Relaxed crystal structures

SrAl2Te4 (I422), relaxed in r2SCAN:
{"group": "I422", "cell": {"a": 8.406, "c": 6.718}, "sites": [["Sr", "2a", 0, 0, 0], ["Al", "4c", 0, 0.5, 0], ["Te", "8j", 0.1706, 0.6706, 0.25]]}

BaAl2Te4 (P4/nbm), relaxed in r2SCAN:
{"group": "P4/nbm", "origin": 2, "cell": {"a": 8.653, "c": 6.741}, "sites": [["Ba", "2a", 0.25, 0.25, 0], ["Al", "2c", 0.75, 0.25, 0], ["Al", "2d", 0.75, 0.25, 0.5], ["Te", "8m", 0.0843, 0.9157, 0.2504]]}

SrAl2Te4 (P4/nbm), relaxed in r2SCAN:
{"group": "P4/nbm", "origin": 2, "cell": {"a": 8.383, "c": 6.738}, "sites": [["Sr", "2a", 0.25, 0.25, 0], ["Al", "2c", 0.75, 0.25, 0], ["Al", "2d", 0.75, 0.25, 0.5], ["Te", "8m", 0.079, 0.921, 0.2487]]}
